Relaxed structures: amorphous Si70B25Zr5 oxide

A learned potential made each cell by melting and quenching, and DFT then relaxed it at 0 K.

A cell of the glass, with its volume free (B8O64Si24Zr2), relaxed in r2SCAN+rVV10:
98
Lattice="11.417 0 0 0 11.417 0 0 0 11.417" pbc="T T T"
O 10.502 6.141 0.022
Si 9.048 3.2 0.114
O 10.926 8.885 0.304
O 1.163 2.389 0.568
O 5.903 1.38 0.705
Si 0.578 5.812 0.659
O 10.483 11.404 0.731
O 10.338 2.908 0.992
O 7.917 3.833 1.025
Si 6.895 0.148 1.05
B 0.262 3.251 1.087
O 8.377 0.838 1.325
O 1.115 7.146 1.387
B 9.354 11.293 1.481
O 4.855 3.815 1.564
O 0.552 4.494 1.61
Si 0.03 8.313 1.727
Si 5.514 2.372 1.917
O 9.082 10.156 2.219
B 7.811 3.635 2.412
O 6.554 10.808 2.452
O 0.671 9.494 2.65
B 4.676 4.561 2.721
O 4.803 5.906 2.674
O 10.373 7.503 2.662
O 6.848 2.767 2.819
O 4.498 1.544 2.864
O 8.63 4.302 3.27
Si 7.817 10.203 3.297
B 4.27 6.668 3.697
O 4.491 3.908 3.946
O 7.101 6.235 4.021
O 2.979 6.384 3.977
O 7.385 8.828 3.976
Si 4.089 2.327 4.219
Si 0.434 9.86 4.215
Si 10.602 7.378 4.275
O 2.485 2.29 4.413
O 4.991 7.626 4.367
O 8.404 11.255 4.353
O 0.076 0.009 4.462
Si 8.334 5.333 4.495
O 0.621 6.847 4.73
Si 6.591 7.612 4.713
O 10.607 8.938 4.784
O 9.544 6.332 4.857
O 1.792 9.557 5.055
Si 1.974 6.143 5.202
O 1.585 4.583 5.432
O 4.91 1.676 5.459
O 7.939 1.976 5.721
Si 1.767 3.01 5.68
Si 8.42 0.441 5.826
O 0.356 2.24 5.928
O 7.972 4.577 5.865
Si 11.415 0.654 5.966
O 3.532 11.266 6.001
B 4.583 0.654 6.316
O 6.937 7.581 6.286
Si 2.312 10.298 6.409
O 9.902 0.434 6.499
O 2.677 6.745 6.511
Si 7.783 3.232 6.7
O 7.358 11.009 6.684
O 2.81 2.736 6.891
O 1.07 11.266 6.905
O 5.291 0.424 7.473
O 6.379 3.155 7.477
O 2.738 9.207 7.502
B 6.569 0.041 7.724
O 9.007 3.132 7.776
Si 3.173 7.653 7.772
O 4.732 7.525 8.103
Zr 6.744 7.202 8.24
B 5.746 4.11 8.257
Si 3.024 3.253 8.408
O 1.947 4.456 8.523
O 6.375 5.255 8.549
O 4.485 3.821 8.705
O 11.231 5.906 8.946
O 7.129 0.09 8.968
O 2.227 7.106 8.984
O 11.098 2.254 9.203
Si 9.606 2.815 9.187
O 7.132 8.911 9.187
Si 1.41 5.758 9.288
O 8.657 6.626 9.3
O 2.669 2.002 9.379
Si 7.685 10.244 9.849
Si 9.917 5.932 9.916
O 9.316 10.241 10.057
O 9.549 4.23 10.181
O 0.544 10.861 10.166
Zr 1.077 1.365 10.286
O 8.711 2.09 10.365
O 1.558 5.425 10.862
Si 10.673 10.285 10.95
O 7.01 10.474 11.313

A cell of the glass, with its volume free (B10O67Si25Zr), relaxed in r2SCAN+rVV10:
103
Lattice="11.3192 0 0 0 11.3192 0 0 0 11.3192" pbc="T T T"
O 3.101 2.823 0.262
Si 8.251 7.753 0.349
Si 4.298 8.438 0.332
O 7.576 9.2 0.593
O 4.644 6.945 0.815
O 9.761 7.866 0.867
Si 2.458 1.522 0.97
Si 11.003 6.859 0.992
O 10.597 5.296 1.118
O 7.536 6.629 1.253
O 3.688 0.643 1.51
O 4.445 9.461 1.574
O 8.537 4.205 1.659
B 9.909 4.269 1.718
O 5.876 4.756 1.726
O 6.32 11.239 1.728
Si 7.499 10.132 1.908
Si 4.727 5.882 2
Si 7.394 5.246 2.075
Si 4.758 10.96 2.121
O 1.561 2.096 2.17
O 8.945 10.807 2.196
O 3.281 5.218 2.251
O 0.417 7.349 2.346
O 10.53 3.243 2.364
Si 0.619 2.993 3.123
O 7.154 9.14 3.155
O 5.158 6.66 3.381
B 9.425 11.173 3.424
O 1.154 4.477 3.518
B 11.227 7.644 3.583
O 10.763 11.217 3.64
Si 2.514 5.33 3.672
O 7.447 5.484 3.702
O 4.668 11.136 3.735
O 2.396 6.878 4.095
O 10.098 7.118 4.121
O 8.553 0.102 4.439
O 0.685 8.461 4.392
B 6.73 8.953 4.437
O 0.444 2.134 4.49
Si 6.309 6.348 4.486
B 2.01 8.12 4.509
O 1.79 11.106 4.677
B 5.659 11.141 4.679
Si 0.374 0.538 4.808
O 3.388 4.623 4.836
O 6.931 7.731 5.036
O 6.245 0.967 5.146
O 2.869 9.004 5.091
O 6.111 9.926 5.153
B 2.579 10.305 5.452
Si 7.8 0.831 5.658
O 5.659 5.577 5.761
O 8.497 2.256 5.942
O 9.725 4.602 5.925
Zr 10.131 6.495 6.037
Si 4.119 5.241 6.137
O 11.109 0.326 6.316
O 3.076 10.824 6.609
O 0.641 6.532 6.701
O 3.289 6.514 6.729
Si 9.359 3.316 6.823
O 7.868 11.194 6.954
O 4.042 4.098 7.288
O 10.733 2.661 7.405
O 9.116 7.283 7.526
Si 1.943 6.393 7.647
Si 10.973 1.094 7.753
O 5.122 0.284 7.989
O 4.319 8.982 7.992
Si 3.902 10.545 7.966
O 8.449 3.838 8.059
O 6.461 2.571 8.222
B 2.977 3.942 8.151
O 6.703 8.105 8.18
O 1.987 4.879 8.274
B 7.131 3.757 8.389
Si 8.375 11.061 8.486
O 9.698 0.632 8.618
Si 8.24 8.03 8.648
O 0.897 0.761 8.703
O 6.544 4.913 8.832
O 1.875 7.527 8.792
O 8.768 9.549 8.843
Si 5.279 8.07 8.913
Si 5.967 1.23 8.99
O 3.02 2.852 8.973
O 4.822 6.521 9.135
O 3.053 10.843 9.31
B 5.347 5.276 9.386
O 7.241 0.35 9.479
Si 1.554 11.134 9.836
O 0.816 9.673 9.983
O 8.255 7.319 10.111
O 4.656 4.438 10.218
Si 1.493 8.197 10.216
O 5.086 1.745 10.25
Si 4.002 2.957 10.267
O 5.283 8.755 10.397
O 0.587 7.11 11
O 2.783 8.476 11.131
O 1.602 0.611 11.249

A cell of the glass, with its volume free (B8O64Si24Zr2), relaxed in r2SCAN+rVV10:
98
Lattice="11.204 0 0 0 11.204 0 0 0 11.204" pbc="T T T"
O 10.746 7.177 0.225
O 3.679 11.078 0.235
O 9.06 0.345 0.435
Si 10.92 8.807 0.448
O 1.087 9.514 0.422
O 1.077 1.303 0.502
Si 6.635 8.586 0.607
Zr 3.162 9.163 0.603
O 7.68 2.947 0.66
O 5.079 8.649 0.737
O 7.228 10.113 0.742
O 10.342 3.051 0.81
B 3.791 3.409 0.75
O 5.125 3.721 0.899
Si 8.966 3.895 0.914
O 9.854 9.364 1.498
O 2.833 3.954 1.562
O 7.307 7.651 1.737
Si 9.55 10.948 1.889
Si 1.226 0.75 2.035
O 2.989 7.728 2.057
O 8.803 4.559 2.354
O 10.916 0.369 2.456
O 2.22 10.645 2.453
O 1.784 1.97 2.943
Si 2.123 3.561 2.958
O 8.429 11.163 2.994
O 0.748 4.397 3.234
Si 6.962 7.638 3.332
Si 3.726 7.737 3.477
O 5.357 7.675 3.523
B 2.404 10.204 3.781
Si 8.615 5.026 3.882
O 7.742 6.375 3.96
O 7.595 8.928 4.064
O 3.202 9.166 4.134
O 3.138 3.829 4.178
Si 7.64 10.523 4.247
O 6.122 11.09 4.317
B 0.07 4.493 4.431
O 3.294 6.475 4.42
O 10.098 5.185 4.511
O 1.718 10.923 4.747
O 7.829 3.91 4.759
O 5.389 4.852 4.932
O 3.752 0.821 4.954
Si 3.783 5.053 5.008
B 2.425 0.752 5.293
Si 5.293 0.778 5.376
O 5.899 2.257 5.357
Si 6.425 3.759 5.54
O 0.591 3.917 5.559
O 8.441 10.945 5.577
O 1.872 1.657 6.124
Si 0.842 2.76 6.649
O 3.335 4.901 6.56
O 5.413 0.1 6.861
O 10.616 2.08 7.021
O 6.568 3.997 7.125
Zr 8.683 10.888 7.5
O 3.046 7.242 7.63
O 3.257 9.883 7.693
O 7.685 9.14 7.753
Si 3.47 5.722 7.949
O 1.414 3.336 8.03
O 10.5 10.319 8.044
Si 4.536 10.779 8.124
O 8.42 1.54 8.188
O 0.99 8.676 8.324
Si 9.778 2.366 8.392
Si 2.615 8.572 8.432
Si 6.336 4.78 8.504
O 5.006 5.685 8.46
O 9.572 3.961 8.576
O 7.627 5.733 8.742
B 11.087 9.326 8.678
O 4.058 0.851 8.998
O 5.474 9.821 9.04
O 2.539 5.084 9.123
B 1.673 4.023 9.173
O 10.092 6.479 9.152
Si 6.984 9.284 9.177
Si 9.028 5.249 9.359
O 10.613 1.803 9.672
O 6.292 3.729 9.724
O 7.909 10.589 9.741
O 10.408 8.776 9.897
O 3.024 8.445 9.963
B 10.413 7.328 10.115
O 7.116 8.128 10.299
O 1.071 3.695 10.358
Si 4.222 1.1 10.601
O 5.799 1.432 10.921
Si 0.196 2.444 10.934
O 8.931 5.016 10.947
O 3.447 2.493 10.984
Si 6.246 2.977 11.15
B 8.028 10.821 11.102

A cell of the glass, with its volume free (B10O65Si24Zr), relaxed in r2SCAN+rVV10:
100
Lattice="11.4375 0 0 0 11.4375 0 0 0 11.4375" pbc="T T T"
O 9.898 2.806 0.048
O 4.662 10.678 0.352
O 10.953 6.482 0.644
B 9.562 1.709 0.78
O 5.306 1.768 0.833
O 10.379 0.6 0.874
Si 4.504 3.154 0.909
Si 9.608 7.334 1.031
Si 1.016 6.922 1.107
O 10.048 8.917 1.139
Si 5.338 0.255 1.401
O 2.969 2.901 1.356
O 8.387 1.605 1.463
B 0.019 0.283 1.611
O 1.095 1.093 1.671
B 11.244 9.256 1.693
O 6.863 11.244 1.669
O 0.887 8.415 1.771
O 5.206 4.172 1.968
B 7.973 0.445 2.111
O 1.576 5.903 2.24
O 0.04 10.497 2.283
Si 1.894 2.291 2.393
O 9.144 6.896 2.496
O 4.579 0.169 2.807
O 0.831 3.439 2.801
B 5.662 4.078 3.215
O 8.671 11.376 3.175
Si 0.923 4.938 3.409
O 2.619 1.653 3.689
O 2.446 10.371 3.684
O 10.904 5.496 3.816
Si 3.39 0.222 3.885
Si 10.032 6.866 3.858
O 6.042 2.94 3.975
O 10.973 8.17 4.061
O 5.759 5.072 4.197
Zr 0.848 9.696 4.599
Si 8.65 10.684 4.626
O 8.223 9.12 4.673
O 1.809 4.82 4.75
B 6 3.929 4.981
O 8.917 6.841 5.035
O 10.208 10.738 5.173
O 4.025 0.208 5.358
B 8.641 8.096 5.507
O 7.757 0.164 5.603
O 0.851 11.403 5.755
B 10.996 0.122 6.044
O 1.67 8.66 6.056
O 6.04 3.815 6.323
O 3.71 4.036 6.328
Si 2.253 4.734 6.298
O 8.911 8.33 6.817
Si 4.263 0.219 6.925
O 2.397 6.235 6.866
O 10.447 0.883 7.026
B 4.881 4.009 7.034
Si 7.111 11.429 7.072
O 5.742 0.83 7.207
O 11.355 7.078 7.189
Si 1.5 7.531 7.19
O 1.236 3.902 7.281
O 6.737 9.864 7.266
O 5.309 7.553 7.492
O 4.194 10.138 7.558
O 3.221 1.138 7.728
Si 10.124 7.936 7.8
Si 5.435 9.153 7.887
O 10.743 9.394 8.143
O 8.134 0.442 8.218
Si 9.634 0.978 8.426
O 4.947 4.144 8.382
O 1.303 11.03 8.649
O 1.931 8.016 8.682
O 9.553 2.503 8.906
Si 1.285 3.697 8.903
Si 2.305 0.799 9.009
Si 5.624 7.16 9.086
O 9.566 7.161 9.082
O 1.477 2.143 9.33
O 7.029 6.414 9.285
Si 11.427 10.325 9.258
O 2.517 4.578 9.455
O 5.652 8.765 9.489
O 10.354 0.061 9.573
Si 4.106 4.714 9.644
O 11.388 4.185 9.672
O 4.469 6.29 9.788
Si 8.487 6.336 9.947
Si 9.94 3.57 10.059
O 8.89 4.786 10.076
Si 1.892 8.461 10.229
O 3.219 0.358 10.28
O 0.509 9.359 10.469
O 3.122 9.412 10.595
O 4.568 3.887 10.93
B 3.661 10.629 10.876
O 1.902 7.157 11.211
O 8.45 7.053 11.401
